Relaxed surfaces of RbYMnTe3 (Cmcm)

Miller indices refer to the conventional cell with roughly a = 4.4 Å, b = 16.7 Å, c = 11.7 Å. A slab's termination, or an adsorbate's site, needn't be the most stable one. Unless it was free, the lattice is the bulk crystal's, which may come from another functional.

A (130) slab (8 Mn, 8 Rb, 24 Te and 8 Y atoms), relaxed in r2SCAN+rVV10:
48
Lattice="10.3675 0 0 0 11.675 0 0 0 28.7101" pbc="T T F"
Mn 6.586 8.756 8.344
Rb 2.549 8.756 8.475
Te 5.493 6.435 8.739
Te 9.247 8.756 8.706
Te 5.493 11.077 8.739
Te 0.951 0.587 9.644
Te 0.951 5.251 9.644
Y 8.307 5.864 9.61
Y 8.307 11.648 9.61
Rb 3.962 2.919 9.74
Te 7.676 2.919 9.7
Mn 10.279 2.919 10.491
Mn 9.395 8.756 11.457
Rb 5.297 8.756 11.883
Te 1.693 8.756 12.046
Te 8.257 6.535 12.494
Te 8.257 10.978 12.494
Y 0.93 0.011 12.686
Y 0.93 5.826 12.686
Te 3.906 0.657 12.988
Te 3.906 5.18 12.988
Te 0.121 2.919 13.285
Rb 6.841 2.919 13.253
Mn 2.796 2.919 13.913
Mn 1.875 8.756 14.797
Te 4.551 8.756 15.425
Rb 8.198 8.756 15.457
Te 0.765 6.495 15.722
Te 0.765 11.018 15.722
Y 3.741 5.849 16.024
Y 3.741 11.664 16.024
Te 6.782 0.697 16.216
Te 6.782 5.14 16.216
Te 2.978 2.919 16.664
Rb 9.742 2.919 16.827
Mn 5.644 2.919 17.253
Mn 4.76 8.756 18.219
Rb 0.71 8.756 18.97
Te 7.363 8.756 19.01
Y 6.732 0.027 19.1
Y 6.732 5.811 19.1
Te 3.721 6.424 19.066
Te 3.721 11.088 19.066
Te 9.546 0.598 19.972
Te 5.792 2.919 20.004
Te 9.546 5.24 19.972
Rb 2.122 2.919 20.235
Mn 8.453 2.919 20.366

A (011) slab (12 Mn, 12 Rb, 36 Te and 12 Y atoms), relaxed in r2SCAN+rVV10:
72
Lattice="8.8348 0 0 4.4159 19.7651 0 0 0 30.7525" pbc="T T F"
Mn 4.416 8.77 8.186
Mn 8.834 8.77 8.186
Te 2.208 7.387 8.655
Te 6.625 7.387 8.655
Te 4.417 11.261 8.971
Te 8.834 11.261 8.971
Te 2.209 2.095 9.957
Te 6.626 2.095 9.957
Y 2.208 9.883 10.644
Y 6.625 9.883 10.644
Y 4.418 0.036 10.737
Y 8.835 0.036 10.737
Rb 4.417 5.124 10.66
Rb 8.835 5.124 10.66
Rb 4.416 14.959 10.891
Rb 8.833 14.959 10.891
Te 6.625 17.79 10.909
Te 11.042 17.79 10.909
Te 4.417 8.6 12.406
Te 8.834 8.6 12.406
Te 6.625 12.447 12.416
Te 11.043 12.447 12.416
Mn 2.209 2.241 12.634
Mn 6.626 2.241 12.634
Mn 4.417 11.113 13.363
Mn 8.834 11.113 13.363
Te 4.418 0.9 13.633
Te 8.835 0.9 13.633
Te 2.209 4.734 13.644
Te 6.626 4.734 13.644
Te 4.417 15.386 14.703
Te 8.834 15.386 14.703
Rb 6.625 18.299 15.296
Rb 11.043 18.299 15.296
Y 4.417 3.448 15.376
Y 8.835 3.448 15.376
Y 6.625 13.331 15.376
Y 11.043 13.331 15.376
Rb 2.208 8.362 15.456
Rb 6.625 8.362 15.456
Te 4.417 11.276 16.049
Te 8.834 11.276 16.049
Te 2.209 2.162 17.109
Te 6.626 2.162 17.109
Te 4.417 5.996 17.119
Te 8.834 5.996 17.119
Mn 4.417 15.548 17.39
Mn 8.834 15.548 17.39
Mn 2.208 4.655 18.119
Mn 6.626 4.655 18.119
Te 6.625 14.214 18.336
Te 11.043 14.214 18.336
Te 4.417 18.061 18.346
Te 8.834 18.061 18.346
Te 2.208 8.871 19.843
Te 6.626 8.871 19.843
Rb 4.417 11.702 19.861
Rb 8.835 11.702 19.861
Y 4.417 6.86 20.016
Y 8.834 6.86 20.016
Rb 4.417 1.772 20.093
Rb 8.835 1.772 20.093
Y 6.625 16.778 20.109
Y 11.043 16.778 20.109
Te 2.208 4.801 20.796
Te 6.626 4.801 20.796
Te 4.417 15.4 21.781
Te 8.834 15.4 21.781
Te 6.626 19.275 22.097
Te 11.043 19.275 22.097
Mn 4.417 17.891 22.566
Mn 8.834 17.891 22.566

A (010) slab (8 Mn, 8 Rb, 24 Te and 8 Y atoms), relaxed in r2SCAN+rVV10:
48
Lattice="8.8348 0 0 0 11.675 0 0 0 31.9578" pbc="T T F"
Rb 4.453 2.919 8.263
Rb 2.182 8.756 8.407
Te 2.204 0.606 9.902
Te 6.644 0.632 9.942
Te 2.204 5.232 9.902
Te 6.644 5.206 9.942
Te 4.47 8.756 10.991
Te 8.778 8.756 11.009
Mn 2.163 2.919 11.292
Mn 6.669 2.919 11.341
Y 4.433 5.849 11.997
Y 8.825 5.848 12.007
Y 4.433 11.663 11.997
Y 8.825 11.665 12.007
Mn 2.212 8.756 12.598
Mn 6.62 8.756 12.682
Te 4.394 2.919 12.943
Te 0.022 2.919 13.006
Te 2.213 6.492 14.055
Te 6.627 6.474 14.091
Te 2.213 11.021 14.055
Te 6.627 11.039 14.091
Rb 2.233 2.919 15.898
Rb 6.604 2.919 15.888
Rb 0.025 8.756 16.069
Rb 4.397 8.756 16.06
Te 0.003 0.636 17.867
Te 4.417 0.654 17.903
Te 0.003 5.201 17.867
Te 4.417 5.183 17.903
Te 2.235 8.756 19.015
Te 6.608 8.756 18.951
Mn 0.009 2.919 19.276
Mn 4.418 2.919 19.36
Y 2.197 0.012 19.96
Y 6.64 0.01 19.951
Y 2.197 5.826 19.96
Y 6.64 5.827 19.951
Mn 8.795 8.756 20.617
Mn 4.467 8.756 20.666
Te 6.686 2.919 20.949
Te 2.159 2.919 20.967
Te 8.821 6.469 22.015
Te 8.821 11.043 22.015
Te 4.426 6.443 22.056
Te 4.426 11.069 22.056
Rb 4.448 2.919 23.551
Rb 2.176 8.756 23.695

A (134) slab (12 Mn, 12 Rb, 36 Te and 12 Y atoms), relaxed in r2SCAN+rVV10 with the first 32 atoms held:
72
Lattice="10.3675 0 0 -0.9243 17.9169 0 0 0 30.5381" pbc="T T F"
Te 6.751 3.979 12.378
Rb 3.109 3.861 12.479
Te 2.997 0.138 12.694
Mn 9.426 3.487 12.801
Mn 2.84 11.853 13.309
Te 9.269 15.202 13.416
Rb 9.157 11.478 13.631
Te 5.515 11.361 13.732
Te 0.174 5.664 13.914
Y 7.545 6.381 14.162
Y 1.899 15.34 14.162
Te 4.548 7.098 14.411
Te 9.574 1.401 14.592
Rb 5.932 1.284 14.693
Te 4.896 15.477 14.908
Mn 1.881 0.909 15.015
Mn 5.663 9.276 15.523
Te 1.725 12.625 15.63
Rb 1.613 8.901 15.845
Te 8.338 8.784 15.946
Te 2.997 3.087 16.128
Y 0 3.804 16.376
Y 4.722 12.762 16.376
Te 7.371 4.52 16.625
Te 1.105 16.741 16.806
Rb 7.83 16.623 16.907
Te 7.718 12.9 17.122
Mn 3.78 16.249 17.229
Mn 8.486 6.698 17.737
Te 4.548 10.047 17.844
Rb 4.436 6.324 18.059
Te 0.794 6.206 18.16
Te 1.072 9.25 7.772
Te 7.758 5.114 8.229
Rb 7.85 9.255 8.165
Mn 3.431 8.619 8.653
Te 4.735 10.804 9.478
Te 9.229 12.348 9.843
Y 7.922 2.712 9.884
Y 1.678 11.268 9.869
Te 3.98 6.478 10.112
Rb 0.307 6.547 10.201
Mn 6.634 6.034 10.446
Te 0.401 2.752 10.57
Te 6.817 17.769 10.59
Mn 0.036 14.118 11.287
Rb 6.287 14.193 11.257
Te 2.679 13.884 11.46
Te 7.72 8.209 11.698
Y 4.731 8.877 11.909
Y 10.329 0.063 12.033
Te 1.705 9.592 12.327
Te 5.839 0.593 18.211
Y 7.583 10.122 18.505
Y 2.814 1.308 18.629
Te 10.192 1.975 18.841
Te 3.942 14.218 19.078
Rb 0.333 13.909 19.281
Mn 6.584 13.984 19.251
Te -0.197 10.333 19.948
Te 7.143 7.433 19.968
Mn 0.911 4.151 20.092
Rb 7.238 3.638 20.337
Te 3.565 3.707 20.426
Y -0.378 7.473 20.654
Te 7.759 15.754 20.695
Y 4.942 16.834 20.669
Te 1.885 17.298 21.06
Mn 4.114 1.566 21.885
Te -0.213 5.071 22.309
Rb 10.062 0.93 22.373
Te 6.473 0.935 22.766

A (132) slab (8 Mn, 8 Rb, 24 Te and 8 Y atoms), relaxed in r2SCAN+rVV10:
48
Lattice="10.3675 0 0 4.7216 13.5086 0 0 0 29.2633" pbc="T T F"
Te 10.551 1.813 7.939
Te 6.731 3.832 9.213
Rb 3.076 4.01 9.216
Mn 9.33 3.458 9.654
Te 4.593 7.457 9.992
Te 10.417 5.94 10.19
Y 0.432 0.288 10.321
Y 7.398 6.394 10.417
Rb 11.965 9.369 10.717
Mn 5.762 9.613 10.737
Te 3.268 0.453 10.989
Te 8.387 9.508 11.08
Te 4.538 11.455 12.184
Te 9.667 2.192 12.266
Rb 6.033 2.322 12.361
Mn 1.98 1.897 12.903
Y 10.413 5.06 13.12
Y 7.599 11.752 13.118
Te 3.02 4.334 13.19
Te 7.385 5.748 13.329
Mn 8.475 8.209 13.499
Te 10.58 12.161 13.85
Rb 4.399 7.902 13.879
Te 11.149 7.959 14.054
Te 2.042 0.422 15.209
Rb 8.792 0.479 15.384
Te 7.331 9.728 15.413
Mn 4.715 0.172 15.765
Te 5.806 2.633 15.935
Y 2.778 3.321 16.144
Te 10.171 4.047 16.073
Y 10.313 10.138 16.145
Mn 11.21 6.484 16.361
Rb 7.158 6.059 16.902
Te 3.523 6.189 16.997
Te 13.374 10.435 17.079
Te 9.525 12.382 18.183
Te 9.922 7.928 18.274
Mn 12.15 12.276 18.527
Rb 5.947 12.521 18.546
Y 5.792 1.987 18.846
Y 12.758 8.094 18.942
Te 2.774 2.441 19.073
Te 8.598 0.924 19.271
Mn 3.861 4.923 19.609
Rb 10.115 4.371 20.047
Te 6.46 4.549 20.051
Te 2.639 6.568 21.324

A (152) slab (12 Mn, 12 Rb, 36 Te and 12 Y atoms), relaxed in r2SCAN+rVV10:
72
Lattice="13.6222 0 0 -6.4594 12.7692 0 0 0 32.6106" pbc="T T F"
Te 10.73 0.341 8.011
Rb 8.081 2.832 8.47
Mn 11.651 2.14 9.792
Te 10.789 4.753 9.78
Te 0.668 2.227 9.942
Te 0.32 12.599 10.309
Y 3.188 12.011 10.405
Y 0.068 4.995 10.674
Te -0.736 8.222 10.746
Te 3.018 5.761 10.776
Rb 3.976 2.155 10.997
Mn 1.883 8.052 11.059
Te 7.031 3.892 12.102
Rb 5.986 7.597 12.094
Mn 7.794 1.343 12.333
Te 10.56 1.277 12.33
Te 3.027 9.905 12.572
Y 10.036 4.314 12.705
Y -0.116 10.606 12.677
Te -3.042 11.458 12.692
Te 9.447 7.314 13.144
Mn -1.433 7.251 13.197
Rb 0.493 0.986 13.334
Te -0.626 4.69 13.561
Te 3.463 2.815 14.548
Rb 2.405 6.607 14.556
Te 7.033 0.195 14.675
Mn 4.288 0.253 14.686
Te 7.038 10.381 15.039
Y 6.468 3.243 15.112
Y -3.587 9.622 15.109
Te -0.56 8.882 15.169
Mn 8.636 6.241 15.546
Te 5.878 6.259 15.523
Rb 4.092 12.532 15.612
Te 9.455 3.682 15.693
Te -0.118 1.756 16.918
Rb -1.214 5.675 16.999
Te -3 11.948 17.088
Mn -5.758 11.966 17.065
Te 3.438 9.325 17.442
Y 2.869 2.195 17.499
Y 6.465 8.585 17.501
Te 9.463 7.826 17.572
Te 2.304 5.243 17.936
Mn 5.049 5.184 17.924
Te 5.874 2.623 18.063
Rb 0.473 11.6 18.054
Te 9.964 0.747 19.05
Rb 8.845 4.452 19.276
Mn 4.311 10.956 19.413
Te 7.054 10.893 19.467
Y 12.924 1.124 19.906
Te 5.92 6.749 19.919
Y 2.994 7.601 19.933
Te -0.149 8.302 20.039
Mn 1.543 4.095 20.277
Te -1.223 4.161 20.28
Te 2.307 1.546 20.508
Rb -3.108 10.61 20.516
Rb 5.361 3.282 21.613
Mn 0.995 10.155 21.552
Te -0.14 12.446 21.835
Y 9.269 0.443 21.936
Te 3.614 9.985 21.865
Y -0.31 6.196 22.206
Te 2.558 5.608 22.302
Te 8.669 3.21 22.668
Te 12.171 0.685 22.831
Mn 11.309 3.298 22.819
Rb 1.256 2.606 24.141
Te -1.393 5.097 24.6

A (110) slab (8 Mn, 8 Rb, 24 Te and 8 Y atoms), relaxed in r2SCAN+rVV10:
48
Lattice="8.2747 0 0 0 11.675 0 0 0 32.6016" pbc="T T F"
Te 6.956 6.373 8.226
Mn 7.997 8.756 8.227
Te 6.956 11.14 8.226
Rb 5.259 2.919 8.656
Te 2.025 8.756 9.694
Te 0.305 2.919 10.018
Y 0.873 5.882 10.152
Y 0.873 11.631 10.152
Rb 5.423 8.756 10.852
Te 3.656 0.614 11.398
Te 3.656 5.224 11.398
Mn 2.33 2.919 11.803
Mn 1.104 8.756 12.285
Te 7.939 6.521 12.782
Te 7.939 10.991 12.782
Rb 6.245 2.919 12.97
Te 3.335 8.756 13.893
Y 2.375 0.009 14.172
Y 2.375 5.828 14.172
Te 1.386 2.919 14.409
Rb 6.678 8.756 15.364
Te 4.93 0.657 15.736
Te 4.93 5.18 15.736
Mn 3.531 2.919 16.13
Mn 2.366 8.756 16.471
Te 0.967 6.495 16.865
Te 0.967 11.018 16.865
Rb 7.494 2.919 17.238
Te 4.512 8.756 18.193
Y 3.523 5.847 18.429
Y 3.523 11.666 18.429
Te 2.562 2.919 18.709
Rb 7.928 8.756 19.632
Te 6.233 0.684 19.82
Te 6.233 5.154 19.82
Mn 4.793 2.919 20.317
Mn 3.567 8.756 20.799
Te 2.242 6.451 21.203
Te 2.242 11.061 21.203
Rb 0.474 2.919 21.749
Y 5.024 0.044 22.449
Y 5.024 5.793 22.449
Te 5.592 8.756 22.584
Te 3.872 2.919 22.907
Rb 0.639 8.756 23.946
Te 7.216 0.535 24.376
Mn 6.175 2.919 24.375
Te 7.216 5.302 24.376

A (133) slab (20 Mn, 20 Rb, 60 Te and 20 Y atoms), relaxed in r2SCAN+rVV10 with the first 60 atoms held:
120
Lattice="10.3675 0 0 3.7973 30.997 0 0 0 30.681" pbc="T T F"
Te 9.269 15.256 12.493
Te 11.168 30.754 12.493
Mn 2.84 11.926 12.866
Mn 4.739 27.424 12.866
Te 6.751 3.999 13.069
Te 8.65 19.498 13.069
Y 0 0 13.212
Rb 3.109 3.897 13.186
Rb 9.157 11.601 13.238
Y 1.899 15.499 13.212
Rb 5.007 19.396 13.186
Rb 11.056 27.1 13.238
Te 5.515 11.499 13.355
Te 7.414 26.998 13.355
Mn 9.426 3.573 13.558
Mn 11.325 19.071 13.558
Te 2.997 0.243 13.93
Te 4.896 15.741 13.93
Te 10.541 5.887 14.348
Te 12.44 21.386 14.348
Y 7.545 6.632 14.491
Y 9.443 22.13 14.491
Te 4.548 7.377 14.635
Te 6.446 22.875 14.635
Te 1.725 13.021 15.053
Te 3.623 28.52 15.053
Mn 5.663 9.691 15.425
Mn 7.562 25.19 15.425
Te 9.574 1.765 15.628
Te 11.472 17.263 15.628
Rb 5.932 1.663 15.745
Rb 7.83 17.161 15.745
Rb 1.613 9.366 15.797
Y 4.722 13.264 15.771
Rb 3.512 24.865 15.797
Y 6.62 28.762 15.771
Te 8.338 9.265 15.914
Te 10.237 24.763 15.914
Mn 1.881 1.338 16.117
Mn 3.78 16.837 16.117
Te 7.718 13.507 16.49
Te 9.617 29.005 16.49
Te 2.997 3.653 16.907
Te 4.896 19.151 16.907
Y 10.367 4.397 17.051
Y 12.266 19.896 17.051
Te 7.371 5.142 17.195
Te 9.269 20.641 17.195
Te 4.548 10.787 17.612
Te 6.446 26.285 17.612
Mn 8.486 7.457 17.985
Mn 10.385 22.955 17.985
Te 3.928 15.029 18.188
Te 5.827 30.527 18.188
Y 7.545 11.029 18.331
Rb 10.653 14.927 18.305
Y 9.443 26.528 18.331
Rb 12.552 30.425 18.305
Rb 4.436 7.132 18.357
Rb 6.334 22.63 18.357
Te 11.401 8.555 7.756
Te 13.3 24.053 7.756
Rb 7.828 8.67 8.151
Rb 9.727 24.169 8.151
Mn 3.391 8.055 8.726
Mn 5.289 23.554 8.726
Te 7.627 4.403 8.794
Te 9.525 19.901 8.794
Te 4.712 10.332 9.203
Te 6.611 25.83 9.203
Te 9.233 11.974 9.289
Te 11.132 27.473 9.289
Y 1.67 10.86 9.529
Y 3.569 26.358 9.529
Te 3.928 6.146 10.466
Te 5.827 21.644 10.466
Rb 10.623 6.212 10.553
Rb 6.265 13.688 10.601
Mn 10.418 13.87 10.552
Rb 12.522 21.71 10.553
Rb 8.164 29.187 10.601
Mn 12.317 29.368 10.552
Te 2.684 13.679 10.726
Te 4.582 29.178 10.726
Y 7.823 2.393 10.85
Mn 6.576 5.737 10.85
Y 9.722 17.892 10.85
Mn 8.474 21.235 10.85
Te 0.306 2.484 11.388
Te 2.204 17.983 11.388
Te 7.688 8.061 11.739
Te 9.587 23.559 11.739
Y 4.715 8.777 11.931
Y 6.613 24.276 11.931
Te 1.687 9.559 12.19
Te 3.585 25.057 12.19
Mn 6.566 14.922 18.431
Mn 8.465 30.421 18.431
Te 11.143 7.071 18.451
Te 13.041 22.569 18.451
Te 5.817 1.368 19.624
Y 2.973 2.459 19.602
Te 10.156 11.496 19.598
Te 7.716 16.866 19.624
Y 4.872 17.958 19.602
Te 12.055 26.995 19.598
Te 10.322 2.972 19.753
Te 12.22 18.47 19.753
Te 7.155 8.532 20.074
Te 9.054 24.03 20.074
Y 10.025 8.732 20.707
Y 11.924 24.23 20.707
Mn 1.07 5.321 20.759
Mn 2.968 20.82 20.759
Te 3.683 4.843 21.085
Te 5.581 20.342 21.085
Rb 7.345 4.69 21.185
Rb 9.244 20.189 21.185
Te 10.232 6.683 22.706
Te 12.131 22.181 22.706
